Relaxed structures from a DFT study of Sn(NMe2)4 adsorbed on Si0.5Ge0.5(100), with OH on each dimer's Si and H on its Ge, on alternate sides of the row

They can include metastable forms and reference structures, such as a clean host or a free molecule. Learned potentials proposed many of the starting structures, and made any amorphous part.

A slab (C8Ge28H48N4O4Si28Sn), relaxed in r2SCAN+rVV10 with the first 32 atoms held:
121
Lattice="11.0667 0 0 0 11.0667 0 0 0 35" pbc="T T F"
H 3.598 0.842 5.015
H 9.121 0.841 5.006
H 4.704 1.916 5.021
H 10.257 1.954 5.036
H 0.807 3.582 5.037
H 6.372 3.599 5.017
H 1.93 4.685 5.029
H 7.483 4.721 5.046
H 9.133 6.326 5.044
H 3.584 6.371 5
H 4.724 7.489 5.036
H 10.237 7.505 5.044
H 0.831 9.102 5.049
H 6.342 9.119 5.042
H 1.928 10.234 5.017
H 7.467 10.225 5.018
Ge 2.767 0 5.959
Ge 8.3 0 5.959
Si 0 2.767 5.959
Ge 5.533 2.767 5.959
Ge 2.767 5.533 5.959
Si 8.3 5.533 5.959
Si 0 8.3 5.959
Si 5.533 8.3 5.959
Si 1.383 1.383 7.343
Ge 6.917 1.383 7.343
Si 4.15 4.15 7.343
Ge 9.683 4.15 7.343
Si 1.383 6.917 7.343
Si 6.917 6.917 7.343
Ge 4.15 9.683 7.343
Ge 9.683 9.683 7.343
Si 2.725 2.804 8.676
Si 0.053 5.512 8.7
Ge 5.543 5.523 8.723
Ge 2.753 8.275 8.739
Si 8.255 8.307 8.686
Si 5.544 11.057 8.718
Ge 11.064 0.046 8.762
Ge 8.333 2.736 8.787
Ge 4.117 1.394 10.004
Ge 9.666 6.903 9.975
Si 1.363 4.12 10.131
Si 6.937 4.147 10.073
Si 1.399 9.703 10.054
Si 9.712 1.397 10.233
Ge 4.166 6.912 10.208
Ge 6.912 9.684 10.163
Si 8.306 5.527 11.349
Ge 5.539 2.772 11.409
Ge 11.039 8.337 11.354
Si 2.769 11.051 11.367
Si 0.034 2.759 11.584
Ge 2.731 5.481 11.596
Si 5.54 8.313 11.606
Ge 8.335 0.006 11.653
Si 1.438 1.273 12.83
Si 7.001 6.852 12.779
Si 4.101 9.761 12.829
Ge 9.635 4.221 12.879
Ge 1.283 6.974 12.879
Si 9.781 9.624 12.922
Ge 6.823 1.423 12.994
Ge 4.212 4.097 12.98
Ge 3.257 2.152 14.12
Si 6.057 5.15 14.103
Si 10.536 6.052 14.119
Ge 8.794 7.781 14.089
Ge 2.269 8.849 14.069
Si 0.509 10.58 14.122
Si 4.988 0.418 14.173
Ge 7.747 3.351 14.184
H 8.346 8.117 15.528
H 2.669 8.413 15.491
H 2.839 2.44 15.581
H 8.15 3.04 15.639
O 5.673 5.764 15.605
O 10.924 5.592 15.673
O 0.082 10.936 15.659
O 5.345 11.033 15.71
H 6.117 6.595 15.807
H 5.035 3.207 16.114
H 0.584 0.51 16.244
H 0.383 6.229 16.165
H 10.541 2.58 16.315
H 1.071 3.328 16.337
H 4.676 0.097 16.438
H 3.13 4.782 16.638
C 0.328 2.829 16.957
C 5.178 3.102 17.203
H 2.118 10.084 17.297
H 5.589 2.108 17.381
N 0.871 1.601 17.547
H 5.927 3.848 17.492
H 3.581 9.11 17.458
H 11.036 3.546 17.709
C 3.372 4.622 17.7
H 10.054 0.74 17.846
C 2.996 9.911 17.923
N 3.815 0.054 18.009
N 3.96 3.318 17.956
H 4.08 5.409 17.986
H 2.458 4.755 18.287
H 5.691 10.21 18.262
C 10.944 0.983 18.435
Sn 2.746 1.766 18.422
C 5.01 10.864 18.819
H 0.265 0.055 18.858
H 2.663 9.555 18.909
H 5.543 0.723 19.04
H 10.645 1.637 19.263
H 4.771 10.37 19.769
H 0.844 3.397 20.017
N 2.265 1.891 20.415
C 1.609 3.145 20.756
H 2.304 3.998 20.831
H 3.742 0.603 21.174
C 3.297 1.575 21.386
H 4.107 2.322 21.434
H 1.107 3.05 21.728
H 2.85 1.519 22.387

A slab (C8Ge28H48N4O4Si28Sn), relaxed in r2SCAN+rVV10 with the first 32 atoms held:
121
Lattice="11.0667 0 0 0 11.0667 0 0 0 35" pbc="T T F"
H 3.598 0.842 5.015
H 9.121 0.841 5.006
H 4.704 1.916 5.021
H 10.257 1.954 5.036
H 0.807 3.582 5.037
H 6.372 3.599 5.017
H 1.93 4.685 5.029
H 7.483 4.721 5.046
H 9.133 6.326 5.044
H 3.584 6.371 5
H 4.724 7.489 5.036
H 10.237 7.505 5.044
H 0.831 9.102 5.049
H 6.342 9.119 5.042
H 1.928 10.234 5.017
H 7.467 10.225 5.018
Ge 2.767 0 5.959
Ge 8.3 0 5.959
Si 0 2.767 5.959
Ge 5.533 2.767 5.959
Ge 2.767 5.533 5.959
Si 8.3 5.533 5.959
Si 0 8.3 5.959
Si 5.533 8.3 5.959
Si 1.383 1.383 7.343
Ge 6.917 1.383 7.343
Si 4.15 4.15 7.343
Ge 9.683 4.15 7.343
Si 1.383 6.917 7.343
Si 6.917 6.917 7.343
Ge 4.15 9.683 7.343
Ge 9.683 9.683 7.343
Si 2.724 2.81 8.674
Si 0.048 5.514 8.705
Ge 5.535 5.529 8.72
Ge 2.759 8.274 8.74
Si 8.257 8.306 8.688
Si 5.544 11.053 8.717
Ge 0.001 0.04 8.76
Ge 8.333 2.742 8.786
Ge 4.117 1.397 9.994
Ge 9.656 6.898 9.99
Si 1.371 4.132 10.135
Si 6.928 4.155 10.063
Si 1.406 9.698 10.054
Si 9.719 1.399 10.22
Ge 4.164 6.912 10.219
Ge 6.903 9.669 10.164
Si 2.765 0 11.359
Ge 5.537 2.778 11.392
Si 8.262 5.543 11.362
Ge 0.001 8.312 11.359
Ge 8.335 0.004 11.62
Si 0.042 2.762 11.569
Ge 2.743 5.481 11.623
Si 5.533 8.305 11.63
Si 1.461 1.303 12.835
Ge 9.624 4.219 12.829
Si 4.093 9.784 12.82
Si 6.972 6.849 12.854
Ge 1.29 6.961 12.94
Si 9.786 9.624 12.874
Ge 6.83 1.423 12.952
Ge 4.242 4.091 12.986
Si 10.495 6.022 14.116
Ge 8.814 7.8 14.063
Ge 2.274 8.879 14.09
Si 0.505 10.59 14.072
Si 5.027 0.416 14.161
Ge 3.281 2.167 14.157
Ge 7.778 3.323 14.159
Si 6.074 5.103 14.187
H 8.442 8.19 15.498
H 2.725 8.55 15.532
H 2.828 2.536 15.585
H 8.218 2.975 15.596
O 5.53 11.004 15.643
O 5.715 5.437 15.75
O 10.729 5.458 15.66
O 0.143 10.952 15.662
H 10.503 0.525 15.789
H 2.326 6.26 15.898
H 5.765 6.299 16.231
H 0.062 6.074 16.279
H 4.903 10.604 16.32
H 3.662 5.67 16.878
C 2.63 6.016 16.928
H 0.744 8.025 16.973
H 2.108 10.129 16.986
H 2.783 0.684 17.09
H 6.782 9.048 17.134
H 2.009 5.176 17.267
H 7.82 7.651 17.436
C 2.723 10.783 17.601
N 2.483 7.137 17.836
N 5.783 7.308 17.796
C 6.946 8.2 17.802
N 4.075 10.236 17.764
C 1.128 7.628 17.93
H 4.905 1.052 18.146
H 6.884 5.581 18.264
H 0.456 6.821 18.262
Sn 4.047 8.261 18.401
C 4.86 0.066 18.62
H 2.214 10.945 18.562
H 5.173 5.483 18.672
C 6.038 6.149 18.663
H 1.044 8.433 18.665
H 5.885 10.772 18.718
H 7.197 8.574 18.808
H 4.422 0.187 19.62
H 6.272 6.434 19.698
N 3.888 8.309 20.435
H 2.351 6.879 20.457
H 5.59 9.519 20.719
C 3.13 7.274 21.11
C 4.989 8.78 21.25
H 3.761 6.428 21.43
H 5.662 7.965 21.566
H 2.651 7.681 22.01
H 4.614 9.258 22.165

A slab (C8Ge28H48N4O4Si28Sn), relaxed in r2SCAN+rVV10 with the first 32 atoms held:
121
Lattice="11.0667 0 0 0 11.0667 0 0 0 35" pbc="T T F"
H 3.598 0.842 5.015
H 9.121 0.841 5.006
H 4.704 1.916 5.021
H 10.257 1.954 5.036
H 0.807 3.582 5.037
H 6.372 3.599 5.017
H 1.93 4.685 5.029
H 7.483 4.721 5.046
H 9.133 6.326 5.044
H 3.584 6.371 5
H 4.724 7.489 5.036
H 10.237 7.505 5.044
H 0.831 9.102 5.049
H 6.342 9.119 5.042
H 1.928 10.234 5.017
H 7.467 10.225 5.018
Ge 2.767 0 5.959
Ge 8.3 0 5.959
Si 0 2.767 5.959
Ge 5.533 2.767 5.959
Ge 2.767 5.533 5.959
Si 8.3 5.533 5.959
Si 0 8.3 5.959
Si 5.533 8.3 5.959
Si 1.383 1.383 7.343
Ge 6.917 1.383 7.343
Si 4.15 4.15 7.343
Ge 9.683 4.15 7.343
Si 1.383 6.917 7.343
Si 6.917 6.917 7.343
Ge 4.15 9.683 7.343
Ge 9.683 9.683 7.343
Si 2.724 2.805 8.673
Si 0.046 5.521 8.702
Ge 5.541 5.525 8.725
Ge 2.755 8.274 8.74
Si 8.252 8.308 8.688
Si 5.551 11.051 8.714
Ge 11.066 0.045 8.763
Ge 8.33 2.736 8.786
Ge 4.129 1.394 9.987
Ge 9.654 6.906 9.988
Si 1.362 4.13 10.121
Si 6.935 4.149 10.073
Si 1.404 9.702 10.055
Si 9.706 1.393 10.229
Ge 4.169 6.918 10.214
Ge 6.907 9.675 10.171
Si 2.797 11.048 11.349
Ge 5.535 2.77 11.4
Si 8.287 5.53 11.363
Ge 11.034 8.347 11.361
Si 0.025 2.772 11.559
Ge 2.733 5.483 11.593
Si 5.545 8.305 11.632
Ge 8.325 0.005 11.654
Si 1.461 1.297 12.764
Si 6.981 6.827 12.827
Ge 9.632 4.223 12.874
Ge 1.279 6.975 12.878
Si 9.767 9.628 12.939
Si 4.1 9.761 12.851
Ge 6.808 1.42 12.988
Ge 4.22 4.1 12.968
Si 0.529 10.622 14.049
Ge 3.242 2.175 14.118
Si 10.541 6.055 14.129
Ge 8.784 7.771 14.101
Ge 2.243 8.864 14.062
Si 4.97 0.431 14.194
Ge 7.751 3.336 14.179
Si 6.032 5.121 14.173
H 8.299 8.125 15.523
H 2.58 8.495 15.512
O 0.222 0.078 15.602
H 2.758 2.498 15.554
H 8.187 2.969 15.614
O 5.542 5.61 15.654
O 10.944 5.701 15.708
O 5.26 0.135 15.773
H 0.758 5.337 15.832
H 8.699 10.433 15.825
H 0.78 0.811 15.879
H 6.172 6.025 16.328
H 5.334 10.347 16.276
H 10.329 8.638 16.798
H 8.972 6.497 16.937
C 8.451 10.664 16.872
H 7.422 11.019 16.899
H 8.281 4.88 17.059
H 4.355 7.64 17.074
H 9.11 0.419 17.176
H 3.318 9.036 17.39
C 8.356 5.853 17.559
N 7.011 6.417 17.731
C 4.184 8.475 17.757
C 10.001 9.025 17.776
N 5.349 9.361 17.789
N 8.644 9.533 17.76
H 10.695 9.832 18.044
H 6.18 4.552 18.189
H 4.255 0.014 18.296
Sn 7.1 8.404 18.352
H 8.872 5.695 18.517
H 10.108 8.223 18.511
C 6.236 5.553 18.629
H 5.963 0.086 18.728
H 5.214 5.923 18.73
H 3.915 8.08 18.749
C 5.093 10.494 18.687
H 6.689 5.466 19.625
H 4.846 10.178 19.71
N 7.275 8.339 20.38
H 8.916 9.648 20.388
H 5.485 7.266 20.674
C 8.135 9.287 21.058
C 6.17 7.92 21.215
H 7.581 10.164 21.432
H 5.585 8.773 21.598
H 8.618 8.813 21.924
H 6.532 7.362 22.09

A slab (C8Ge28H48N4O4Si28Sn), relaxed in r2SCAN+rVV10 with the first 32 atoms held:
121
Lattice="11.0667 0 0 0 11.0667 0 0 0 35" pbc="T T F"
H 3.598 0.842 5.015
H 9.121 0.841 5.006
H 4.704 1.916 5.021
H 10.257 1.954 5.036
H 0.807 3.582 5.037
H 6.372 3.599 5.017
H 1.93 4.685 5.029
H 7.483 4.721 5.046
H 9.133 6.326 5.044
H 3.584 6.371 5
H 4.724 7.489 5.036
H 10.237 7.505 5.044
H 0.831 9.102 5.049
H 6.342 9.119 5.042
H 1.928 10.234 5.017
H 7.467 10.225 5.018
Ge 2.767 0 5.959
Ge 8.3 0 5.959
Si 0 2.767 5.959
Ge 5.533 2.767 5.959
Ge 2.767 5.533 5.959
Si 8.3 5.533 5.959
Si 0 8.3 5.959
Si 5.533 8.3 5.959
Si 1.383 1.383 7.343
Ge 6.917 1.383 7.343
Si 4.15 4.15 7.343
Ge 9.683 4.15 7.343
Si 1.383 6.917 7.343
Si 6.917 6.917 7.343
Ge 4.15 9.683 7.343
Ge 9.683 9.683 7.343
Si 2.718 2.814 8.662
Si 0.046 5.524 8.706
Ge 5.537 5.541 8.719
Si 8.257 8.299 8.687
Si 5.551 11.046 8.716
Ge 0.005 0.034 8.761
Ge 8.328 2.737 8.788
Ge 2.749 8.279 8.753
Ge 4.114 1.399 9.965
Ge 9.657 6.909 10.002
Si 1.377 4.144 10.122
Si 6.942 4.18 10.058
Si 1.382 9.688 10.086
Si 9.71 1.376 10.215
Ge 4.179 6.933 10.226
Ge 6.901 9.647 10.167
Ge 5.509 2.817 11.34
Si 2.786 11.061 11.343
Si 8.3 5.532 11.383
Ge 11.018 8.322 11.422
Si 0.025 2.769 11.522
Ge 2.736 5.521 11.606
Ge 8.332 11.025 11.627
Si 5.558 8.297 11.677
Si 1.434 1.308 12.744
Ge 6.809 1.432 12.839
Ge 9.687 4.224 12.846
Si 7.005 6.795 12.898
Ge 1.275 6.962 12.945
Si 4.094 9.802 12.857
Ge 4.225 4.123 12.961
Si 9.723 9.598 13.006
Si 0.483 10.658 14.048
Si 4.969 0.564 14.079
Ge 3.196 2.227 14.08
Ge 7.825 3.243 14.08
Ge 2.219 8.916 14.058
Si 6.11 4.991 14.19
Ge 8.86 7.654 14.213
Si 10.659 5.896 14.28
H 5.379 7.63 14.867
H 6.286 9.141 15.11
H 2.775 2.514 15.535
H 8.203 2.769 15.498
C 5.506 8.495 15.514
H 2.583 8.612 15.523
H 4.577 9.056 15.543
O 0.134 0.12 15.592
O 5.401 0.311 15.678
O 11.011 5.447 15.745
H 0.543 0.959 15.829
O 5.761 5.328 15.766
H 5.934 1.033 16.029
H 0.162 8.444 16.073
H 6.523 5.472 16.428
H 8.547 10.656 16.357
H 9.185 4.74 16.754
Sn 8.275 7.713 16.866
N 5.859 8.038 16.861
H 10.686 6.4 16.989
H 5.441 7.118 16.975
C 0.231 8.328 17.154
H 1.272 8.101 17.402
C 8.431 10.709 17.442
H 7.918 3.783 17.551
C 8.515 4.702 17.614
N 10.415 7.239 17.58
H 10.997 9.265 17.622
H 7.525 0.239 17.657
N 7.619 5.854 17.655
H 5.793 9.937 17.74
H 9.29 0.215 17.823
H 4.25 9.074 17.767
C 5.334 8.962 17.876
N 8.369 9.394 18.033
H 9.136 4.613 18.517
H 6.216 4.917 18.91
C 6.842 5.819 18.887
H 5.564 8.602 18.878
H 6.184 6.681 18.978
C 10.575 6.993 19.014
H 0.5 6.58 19.225
H 9.821 6.295 19.372
C 8.184 9.427 19.459
H 10.468 7.933 19.557
H 7.479 5.792 19.785
H 7.292 10.008 19.752
H 8.067 8.421 19.87
H 9.043 9.894 19.971

A slab (Ge28H24O4Si28), relaxed in r2SCAN+rVV10 with the first 32 atoms held:
84
Lattice="11.0667 0 0 0 11.0667 0 0 0 28" pbc="T T F"
H 3.598 0.842 5.015
H 9.121 0.841 5.006
H 4.704 1.916 5.021
H 10.257 1.954 5.036
H 0.807 3.582 5.037
H 6.372 3.599 5.017
H 1.93 4.685 5.029
H 7.483 4.721 5.046
H 9.133 6.326 5.044
H 3.584 6.371 5
H 4.724 7.489 5.036
H 10.237 7.505 5.044
H 0.831 9.102 5.049
H 6.342 9.119 5.042
H 1.928 10.234 5.017
H 7.467 10.225 5.018
Ge 2.767 0 5.959
Ge 8.3 0 5.959
Si 0 2.767 5.959
Ge 5.533 2.767 5.959
Ge 2.767 5.533 5.959
Si 8.3 5.533 5.959
Si 0 8.3 5.959
Si 5.533 8.3 5.959
Si 1.383 1.383 7.343
Ge 6.917 1.383 7.343
Si 4.15 4.15 7.343
Ge 9.683 4.15 7.343
Si 1.383 6.917 7.343
Si 6.917 6.917 7.343
Ge 4.15 9.683 7.343
Ge 9.683 9.683 7.343
Si 2.723 2.809 8.674
Si 0.048 5.517 8.703
Ge 5.539 5.527 8.721
Ge 2.756 8.274 8.741
Si 8.258 8.305 8.689
Si 5.547 11.051 8.714
Ge -0.001 0.042 8.76
Ge 8.333 2.738 8.787
Ge 4.118 1.391 9.988
Ge 9.663 6.904 9.992
Si 1.366 4.133 10.13
Si 6.936 4.156 10.067
Si 1.396 9.696 10.057
Si 9.716 1.394 10.226
Ge 4.167 6.912 10.215
Ge 6.905 9.671 10.165
Ge 5.536 2.774 11.384
Si 8.284 5.539 11.363
Ge 11.052 8.327 11.377
Si 2.768 11.056 11.351
Si 0.035 2.767 11.568
Ge 2.732 5.491 11.611
Si 5.541 8.301 11.627
Ge 8.338 11.061 11.636
Si 1.452 1.294 12.806
Si 6.984 6.838 12.838
Si 4.088 9.766 12.819
Ge 6.838 1.433 12.95
Ge 9.635 4.225 12.854
Ge 1.294 6.978 12.931
Si 9.766 9.612 12.923
Ge 4.214 4.08 12.962
Si 5.01 0.432 14.114
Ge 3.26 2.159 14.137
Si 6.049 5.084 14.125
Si 10.534 6.027 14.138
Ge 8.8 7.771 14.116
Ge 2.257 8.894 14.105
Si 0.489 10.616 14.075
Ge 7.775 3.328 14.167
H 2.819 2.485 15.578
H 8.187 2.99 15.609
O 5.568 5.531 15.65
H 8.374 8.126 15.553
H 2.666 8.565 15.559
O 5.477 11.039 15.638
O 0.04 11.061 15.609
O 10.877 5.482 15.666
H 0.528 0.721 16.005
H 4.903 10.413 16.089
H 6.235 5.946 16.205
H 0.316 6.071 16.233
